Relaxed surfaces of Mg2Rh3Sn (Cmmm)

Miller indices refer to the conventional cell with roughly a = 4.4 Å, b = 13.2 Å, c = 3.1 Å. A slab's termination, or an adsorbate's site, needn't be the most stable one. Unless it was free, the lattice is the bulk crystal's, which may come from another functional.

A (010) slab (4 Mg, 6 Rh and 2 Sn atoms), relaxed in RPBE with the first 6 atoms held:
12
Lattice="3.2083 0 0 0 4.4929 0 0 0 25.5964" pbc="T T F"
Sn 0 0 5.875
Rh 1.604 2.246 5.977
Rh 1.604 0 8.147
Mg 0 2.246 8.209
Mg 0 0 10.353
Rh 1.604 2.246 10.449
Rh 1.604 0 12.64
Sn 0 2.246 12.655
Mg 0 0 14.909
Rh 1.604 2.246 14.858
Rh 1.604 0 17
Mg 0 2.246 17.159

A (010) slab with O added as an adsorbate (16 Mg, 1 O, 24 Rh and 8 Sn atoms), relaxed in RPBE with the first 24 atoms held:
49
Lattice="6.4167 4.4929 0 -6.4167 4.4929 0 0 0 25.5964" pbc="T T F"
Sn 0 0 5.875
Sn -3.208 4.493 5.875
Sn 0 4.493 5.875
Sn 3.208 4.493 5.875
Rh -1.604 2.246 5.977
Rh 1.604 2.246 5.977
Rh -1.604 6.739 5.977
Rh 1.604 6.739 5.977
Rh -4.812 4.493 8.147
Rh -1.604 4.493 8.147
Rh 1.604 4.493 8.147
Rh 4.812 4.493 8.147
Mg -3.208 2.246 8.209
Mg 0 2.246 8.209
Mg 3.208 2.246 8.209
Mg 0 6.739 8.209
Mg 0 0 10.353
Rh -1.604 2.246 10.449
Rh 1.604 2.246 10.449
Mg -3.208 4.493 10.353
Mg 0 4.493 10.353
Mg 3.208 4.493 10.353
Rh -1.604 6.739 10.449
Rh 1.604 6.739 10.449
Rh -4.812 4.49 12.643
Rh -1.608 4.486 12.638
Rh 1.604 4.493 12.624
Rh 4.817 4.486 12.638
Sn 0.001 2.24 12.664
Sn -3.21 6.733 12.664
Sn -0.003 6.734 12.652
Sn 3.211 6.734 12.652
Rh 1.604 6.736 14.832
Rh -1.616 2.232 14.865
Rh 1.604 2.236 14.87
Mg -3.212 4.482 14.918
Mg 0.001 4.487 14.885
Mg 3.208 4.487 14.885
Rh -1.592 6.725 14.865
Mg 0.004 8.975 14.918
Rh 1.604 4.302 16.945
Rh -4.812 4.424 17.028
Rh -1.548 4.398 16.97
Rh 4.757 4.398 16.97
Mg -0.009 2.13 17.148
Mg -3.199 6.623 17.148
Mg -0.004 6.626 17.285
Mg 3.212 6.626 17.285
O 1.604 7.312 18.221

A (010) slab with O added as an adsorbate (16 Mg, 1 O, 24 Rh and 8 Sn atoms), relaxed in RPBE with the first 24 atoms held:
49
Lattice="6.4167 4.4929 0 -6.4167 4.4929 0 0 0 25.5964" pbc="T T F"
Sn 0 0 5.875
Sn -3.208 4.493 5.875
Sn 0 4.493 5.875
Sn 3.208 4.493 5.875
Rh -1.604 2.246 5.977
Rh 1.604 2.246 5.977
Rh -1.604 6.739 5.977
Rh 1.604 6.739 5.977
Rh -4.812 4.493 8.147
Rh -1.604 4.493 8.147
Rh 1.604 4.493 8.147
Rh 4.812 4.493 8.147
Mg -3.208 2.246 8.209
Mg 0 2.246 8.209
Mg 3.208 2.246 8.209
Mg 0 6.739 8.209
Mg 0 0 10.353
Rh -1.604 2.246 10.449
Rh 1.604 2.246 10.449
Mg -3.208 4.493 10.353
Mg 0 4.493 10.353
Mg 3.208 4.493 10.353
Rh -1.604 6.739 10.449
Rh 1.604 6.739 10.449
Rh -4.812 4.49 12.639
Rh -1.604 4.493 12.64
Rh 1.604 4.496 12.639
Rh 4.812 4.493 12.64
Sn -0.001 2.246 12.653
Sn 3.209 2.246 12.653
Sn 0.001 6.739 12.658
Sn 3.207 6.739 12.658
Rh 1.604 2.246 14.826
Rh -1.611 2.246 14.851
Mg -6.411 4.494 14.91
Mg -3.214 4.494 14.91
Mg 0.005 4.491 14.91
Mg 3.203 4.491 14.91
Rh -1.598 6.739 14.851
Rh 1.604 6.739 14.884
Rh 1.604 4.329 16.993
Rh -1.604 4.493 16.973
Rh 4.812 4.493 16.973
Rh -4.812 4.657 16.993
Mg 0.063 6.739 17.123
Mg 3.145 6.739 17.123
Mg -0.194 2.246 17.29
Mg -3.014 6.739 17.29
O 1.604 2.246 18.009

A (010) slab with O added as an adsorbate (16 Mg, 1 O, 24 Rh and 8 Sn atoms), relaxed in RPBE with the first 24 atoms held:
49
Lattice="6.4167 4.4929 0 -6.4167 4.4929 0 0 0 25.5964" pbc="T T F"
Sn 0 0 5.875
Sn -3.208 4.493 5.875
Sn 0 4.493 5.875
Sn 3.208 4.493 5.875
Rh -1.604 2.246 5.977
Rh 1.604 2.246 5.977
Rh -1.604 6.739 5.977
Rh 1.604 6.739 5.977
Rh -4.812 4.493 8.147
Rh -1.604 4.493 8.147
Rh 1.604 4.493 8.147
Rh 4.812 4.493 8.147
Mg -3.208 2.246 8.209
Mg 0 2.246 8.209
Mg 3.208 2.246 8.209
Mg 0 6.739 8.209
Mg 0 0 10.353
Rh -1.604 2.246 10.449
Rh 1.604 2.246 10.449
Mg -3.208 4.493 10.353
Mg 0 4.493 10.353
Mg 3.208 4.493 10.353
Rh -1.604 6.739 10.449
Rh 1.604 6.739 10.449
Rh -4.814 4.501 12.629
Rh -1.597 4.499 12.643
Rh 1.597 4.499 12.643
Rh 4.814 4.501 12.629
Sn -3.208 2.252 12.658
Sn 0 2.251 12.659
Sn 3.208 2.252 12.658
Sn 0 6.745 12.66
Mg 0 0.012 14.892
Rh -1.599 2.248 14.868
Rh 1.599 2.248 14.868
Mg -3.218 4.511 14.879
Mg 0 4.493 14.944
Mg 3.218 4.511 14.879
Rh -1.611 6.772 14.867
Rh 1.611 6.772 14.867
Rh -1.716 4.471 16.991
Rh 1.716 4.471 16.991
Rh -4.872 4.449 17.076
Rh 4.872 4.449 17.076
Mg 0 2.39 17.247
Mg 0 6.584 17.158
Mg -3.199 6.717 17.154
Mg 3.199 6.717 17.154
O 0 0.598 18.168

A (010) slab with CO added as an adsorbate (1 C, 16 Mg, 1 O, 24 Rh and 8 Sn atoms), relaxed in RPBE with the first 24 atoms held:
50
Lattice="6.4167 4.4929 0 -6.4167 4.4929 0 0 0 25.5964" pbc="T T F"
Sn 0 0 5.875
Sn -3.208 4.493 5.875
Sn 0 4.493 5.875
Sn 3.208 4.493 5.875
Rh -1.604 2.246 5.977
Rh 1.604 2.246 5.977
Rh -1.604 6.739 5.977
Rh 1.604 6.739 5.977
Rh -4.812 4.493 8.147
Rh -1.604 4.493 8.147
Rh 1.604 4.493 8.147
Rh 4.812 4.493 8.147
Mg -3.208 2.246 8.209
Mg 0 2.246 8.209
Mg 3.208 2.246 8.209
Mg 0 6.739 8.209
Mg 0 0 10.353
Rh -1.604 2.246 10.449
Rh 1.604 2.246 10.449
Mg -3.208 4.493 10.353
Mg 0 4.493 10.353
Mg 3.208 4.493 10.353
Rh -1.604 6.739 10.449
Rh 1.604 6.739 10.449
Rh -4.818 4.493 12.642
Rh -1.605 4.493 12.631
Rh 1.605 4.493 12.631
Rh 4.818 4.493 12.642
Sn -3.208 2.246 12.654
Sn 0 2.245 12.661
Sn 3.208 2.246 12.654
Sn 0 6.74 12.661
Mg 0 0 14.931
Rh -1.607 2.254 14.858
Rh 1.607 2.254 14.858
Mg -3.235 4.493 14.893
Mg 0 4.493 14.918
Mg 3.235 4.493 14.893
Rh -1.607 6.732 14.858
Rh 1.607 6.732 14.858
Rh -1.687 4.493 16.984
Rh 1.687 4.493 16.984
Mg 0 2.346 17.149
Rh -4.926 4.493 17.147
Rh 4.926 4.493 17.147
Mg 0 6.64 17.149
Mg -3.208 2.246 17.164
Mg 3.208 2.246 17.164
C 0 0 18.489
O 0 0 19.689

A (010) slab with CO added as an adsorbate (1 C, 16 Mg, 1 O, 24 Rh and 8 Sn atoms), relaxed in RPBE with the first 24 atoms held:
50
Lattice="6.4167 4.4929 0 -6.4167 4.4929 0 0 0 25.5964" pbc="T T F"
Sn 0 0 5.875
Sn -3.208 4.493 5.875
Sn 0 4.493 5.875
Sn 3.208 4.493 5.875
Rh -1.604 2.246 5.977
Rh 1.604 2.246 5.977
Rh -1.604 6.739 5.977
Rh 1.604 6.739 5.977
Rh -4.812 4.493 8.147
Rh -1.604 4.493 8.147
Rh 1.604 4.493 8.147
Rh 4.812 4.493 8.147
Mg -3.208 2.246 8.209
Mg 0 2.246 8.209
Mg 3.208 2.246 8.209
Mg 0 6.739 8.209
Mg 0 0 10.353
Rh -1.604 2.246 10.449
Rh 1.604 2.246 10.449
Mg -3.208 4.493 10.353
Mg 0 4.493 10.353
Mg 3.208 4.493 10.353
Rh -1.604 6.739 10.449
Rh 1.604 6.739 10.449
Rh -4.812 4.494 12.645
Rh -1.603 4.494 12.636
Rh 1.604 4.494 12.62
Rh 4.812 4.494 12.636
Sn -3.208 2.248 12.658
Sn 0 2.248 12.658
Sn 3.209 2.248 12.658
Sn 0 6.74 12.658
Rh -1.604 2.249 14.86
Rh 1.604 2.231 14.857
Mg -3.195 4.496 14.923
Mg 0.002 4.495 14.9
Mg 3.207 4.495 14.9
Mg 6.404 4.496 14.923
Rh -1.604 6.742 14.86
Rh 1.604 6.756 14.855
Rh -1.562 4.505 17.008
Rh 1.604 4.504 16.975
Rh 4.771 4.505 17.008
Mg 0.003 2.241 17.165
Mg -3.212 2.275 17.163
Rh -4.811 4.507 17.202
Mg -3.211 6.734 17.165
Mg 0.005 6.768 17.164
C -4.806 4.483 19.054
O -4.795 4.474 20.224
